Relaxed structures: Fm-3m Pd(111) on R3m ZrCl2(0001)

13 cells of Pd(111) on 9 of ZrCl2(0001), with [4-1-3] along [1-210]; the film is strained by +2.3% and +2.3% in the plane and −2.0% along its normal. The learned potential PET-MAD placed the film on the substrate, for up to three pairs of terminations. DFT then relaxed up to 6 Å on each side of the interface, with the rest of the substrate held and the rest of the film rigid, and the same atoms of each slab alone.

The interface (Cl72Pd78Zr36), relaxed in r2SCAN+rVV10:
186
Lattice="10.1667 0 0 -5.0833 8.8046 0 0 0 50.4" pbc="T T F"
Cl 1.695 0.977 6.938
Cl 5.084 0.977 6.938
Cl 8.473 0.977 6.938
Cl 0 3.912 6.938
Cl 3.389 3.912 6.938
Cl 6.778 3.912 6.938
Cl -1.694 6.847 6.938
Cl 1.695 6.847 6.938
Cl 5.084 6.847 6.938
Zr -0.001 0 8.655
Zr 3.388 0 8.655
Zr 6.777 0 8.655
Zr -1.695 2.935 8.655
Zr 1.694 2.935 8.655
Zr 5.083 2.935 8.655
Zr -3.389 5.87 8.655
Zr -0.001 5.87 8.655
Zr 3.388 5.87 8.655
Cl 1.695 0.978 10.368
Cl 5.084 0.978 10.368
Cl 8.472 0.978 10.368
Cl 0 3.913 10.368
Cl 3.389 3.913 10.368
Cl 6.778 3.913 10.368
Cl -1.694 6.847 10.368
Cl 1.695 6.847 10.368
Cl 5.084 6.847 10.368
Cl 0 0 13.392
Cl 3.389 0 13.392
Cl 6.778 0 13.392
Cl -1.694 2.935 13.392
Cl 1.694 2.935 13.392
Cl 5.083 2.935 13.392
Cl -3.389 5.87 13.392
Cl 0 5.87 13.392
Cl 3.389 5.87 13.392
Zr 0 1.957 15.106
Zr 3.389 1.957 15.106
Zr 6.778 1.957 15.106
Zr -1.694 4.891 15.106
Zr 1.694 4.891 15.106
Zr 5.083 4.891 15.106
Zr -3.389 7.826 15.106
Zr 0 7.826 15.106
Zr 3.389 7.826 15.106
Cl 0 0 16.82
Cl 3.389 0 16.82
Cl 6.778 0 16.82
Cl -1.694 2.935 16.82
Cl 1.694 2.935 16.82
Cl 5.083 2.935 16.82
Cl -3.389 5.87 16.82
Cl 0 5.87 16.82
Cl 3.389 5.87 16.82
Cl 0 1.957 19.866
Cl 3.389 1.957 19.866
Cl 6.778 1.957 19.866
Cl -1.694 4.891 19.866
Cl 1.694 4.891 19.866
Cl 5.083 4.891 19.866
Cl -3.389 7.826 19.866
Cl 0 7.826 19.866
Cl 3.389 7.826 19.866
Zr 1.694 0.978 21.58
Zr 5.083 0.978 21.58
Zr 8.472 0.978 21.58
Zr 0 3.913 21.58
Zr 3.389 3.913 21.58
Zr 6.778 3.913 21.58
Zr -1.694 6.848 21.58
Zr 1.694 6.848 21.58
Zr 5.083 6.848 21.58
Cl 0 1.957 23.294
Cl 3.389 1.957 23.294
Cl 6.778 1.957 23.294
Cl -1.694 4.891 23.294
Cl 1.694 4.891 23.294
Cl 5.083 4.891 23.294
Cl -3.389 7.826 23.294
Cl 0 7.826 23.294
Cl 3.389 7.826 23.294
Cl 1.708 0.978 26.331
Cl 5.097 0.978 26.329
Cl 8.487 0.98 26.329
Cl 0.013 3.916 26.328
Cl 3.402 3.91 26.329
Cl 6.788 3.914 26.329
Cl -1.682 6.85 26.33
Cl 1.709 6.85 26.328
Cl 5.097 6.851 26.331
Zr 0.013 0.002 28.048
Zr 3.403 -0.001 28.046
Zr 6.794 0.002 28.044
Zr -1.683 2.938 28.043
Zr 1.705 2.935 28.043
Zr 5.096 2.933 28.045
Zr -3.377 5.871 28.046
Zr 0.014 5.872 28.042
Zr 3.402 5.869 28.042
Cl 1.707 0.981 29.757
Cl 5.109 0.975 29.767
Cl 8.482 0.993 29.766
Cl 0.002 3.922 29.758
Cl 3.401 3.9 29.759
Cl 6.782 3.908 29.767
Cl -1.677 6.85 29.757
Cl 5.093 6.843 29.757
Cl 1.719 6.853 29.757
Pd 2.832 0.252 32.54
Pd 5.562 0.928 32.476
Pd 8.327 1.589 32.483
Pd 0.896 2.277 32.543
Pd 3.616 2.975 32.514
Pd 6.37 3.648 32.478
Pd -1.053 4.309 32.522
Pd 4.408 5.681 32.538
Pd -3.018 6.35 32.542
Pd -0.297 7.02 32.537
Pd 2.443 7.691 32.522
Pd 5.193 8.371 32.548
Pd 1.668 4.994 32.553
Pd 8.703 0.014 34.729
Pd 4.025 1.38 34.723
Pd 6.757 2.046 34.695
Pd -0.68 2.712 34.728
Pd 2.07 3.4 34.746
Pd 4.817 4.079 34.722
Pd -2.624 4.747 34.727
Pd 0.104 5.432 34.746
Pd 2.848 6.116 34.746
Pd 5.588 6.786 34.749
Pd -1.848 7.47 34.747
Pd 0.884 8.155 34.723
Pd 1.282 0.691 34.751
Pd 7.152 0.465 36.898
Pd -0.278 1.136 36.908
Pd 2.469 1.814 36.91
Pd 5.207 2.492 36.897
Pd 7.935 3.163 36.898
Pd 0.507 3.842 36.908
Pd 3.252 4.523 36.908
Pd 5.987 5.197 36.907
Pd -1.448 5.876 36.911
Pd 1.288 6.56 36.908
Pd 4.027 7.236 36.912
Pd -3.401 7.91 36.917
Pd -0.663 8.593 36.906
Pd 2.874 0.24 39.084
Pd 5.611 0.917 39.084
Pd 8.348 1.594 39.084
Pd 0.919 2.271 39.084
Pd 3.656 2.949 39.084
Pd 6.393 3.626 39.084
Pd -1.036 4.303 39.084
Pd 1.701 4.981 39.084
Pd 4.438 5.658 39.084
Pd -2.991 6.335 39.084
Pd -0.254 7.013 39.084
Pd 2.483 7.69 39.084
Pd 5.22 8.367 39.084
Pd 8.741 0.014 41.26
Pd 1.312 0.691 41.26
Pd 4.049 1.368 41.26
Pd 6.786 2.045 41.26
Pd -0.643 2.723 41.26
Pd 2.094 3.4 41.26
Pd 4.831 4.077 41.26
Pd -2.599 4.755 41.26
Pd 0.139 5.432 41.26
Pd 2.876 6.109 41.26
Pd 5.613 6.786 41.26
Pd -1.816 7.464 41.26
Pd 0.921 8.141 41.26
Pd 7.176 0.467 43.463
Pd -0.254 1.144 43.463
Pd 2.484 1.822 43.463
Pd 5.221 2.499 43.463
Pd 7.958 3.176 43.463
Pd 0.528 3.853 43.463
Pd 3.266 4.531 43.463
Pd 6.003 5.208 43.463
Pd -1.427 5.885 43.463
Pd 1.311 6.563 43.463
Pd 4.048 7.24 43.463
Pd -3.382 7.917 43.463
Pd -0.645 8.594 43.463

The strained slab of Fm-3m Pd(111) alone (Pd78), relaxed in r2SCAN+rVV10:
78
Lattice="10.1667 0 0 -5.0833 8.8046 0 0 0 24" pbc="T T F"
Pd 2.85 0.241 6.537
Pd 5.59 0.918 6.534
Pd 8.325 1.598 6.534
Pd 0.896 2.277 6.537
Pd 3.635 2.949 6.535
Pd 6.369 3.63 6.534
Pd -1.063 4.31 6.534
Pd 1.675 4.982 6.535
Pd 4.413 5.66 6.536
Pd -3.022 6.338 6.536
Pd -0.282 7.015 6.535
Pd 2.46 7.691 6.535
Pd 5.192 8.373 6.536
Pd 8.709 0.017 8.739
Pd 1.283 0.695 8.741
Pd 4.021 1.37 8.739
Pd 6.756 2.049 8.738
Pd -0.673 2.726 8.738
Pd 2.066 3.403 8.74
Pd 4.802 4.082 8.738
Pd -2.63 4.757 8.739
Pd 0.108 5.433 8.738
Pd 2.844 6.111 8.739
Pd 5.581 6.792 8.74
Pd -1.848 7.465 8.739
Pd 0.889 8.143 8.738
Pd 7.144 0.467 10.911
Pd -0.284 1.144 10.912
Pd 2.456 1.821 10.913
Pd 5.191 2.5 10.911
Pd 7.929 3.176 10.911
Pd 0.499 3.853 10.912
Pd 3.236 4.531 10.912
Pd 5.973 5.208 10.912
Pd -1.456 5.885 10.911
Pd 1.28 6.562 10.911
Pd 4.015 7.24 10.912
Pd -3.412 7.917 10.912
Pd -0.674 8.593 10.912
Pd 2.846 0.24 13.087
Pd 5.583 0.917 13.087
Pd 8.32 1.594 13.087
Pd 0.891 2.271 13.087
Pd 3.628 2.949 13.087
Pd 6.365 3.626 13.087
Pd -1.065 4.303 13.087
Pd 1.673 4.981 13.087
Pd 4.41 5.658 13.087
Pd -3.02 6.335 13.087
Pd -0.282 7.012 13.087
Pd 2.455 7.69 13.087
Pd 5.192 8.367 13.087
Pd 8.713 0.013 15.263
Pd 1.284 0.691 15.263
Pd 4.021 1.368 15.263
Pd 6.758 2.045 15.263
Pd -0.672 2.723 15.263
Pd 2.065 3.4 15.263
Pd 4.803 4.077 15.263
Pd -2.627 4.754 15.263
Pd 0.11 5.432 15.263
Pd 2.848 6.109 15.263
Pd 5.585 6.786 15.263
Pd -1.845 7.463 15.263
Pd 0.892 8.141 15.263
Pd 7.148 0.467 17.466
Pd -0.282 1.144 17.466
Pd 2.455 1.821 17.466
Pd 5.192 2.499 17.466
Pd 7.93 3.176 17.466
Pd 0.5 3.853 17.466
Pd 3.237 4.531 17.466
Pd 5.974 5.208 17.466
Pd -1.455 5.885 17.466
Pd 1.282 6.562 17.466
Pd 4.019 7.24 17.466
Pd -3.41 7.917 17.466
Pd -0.673 8.594 17.466
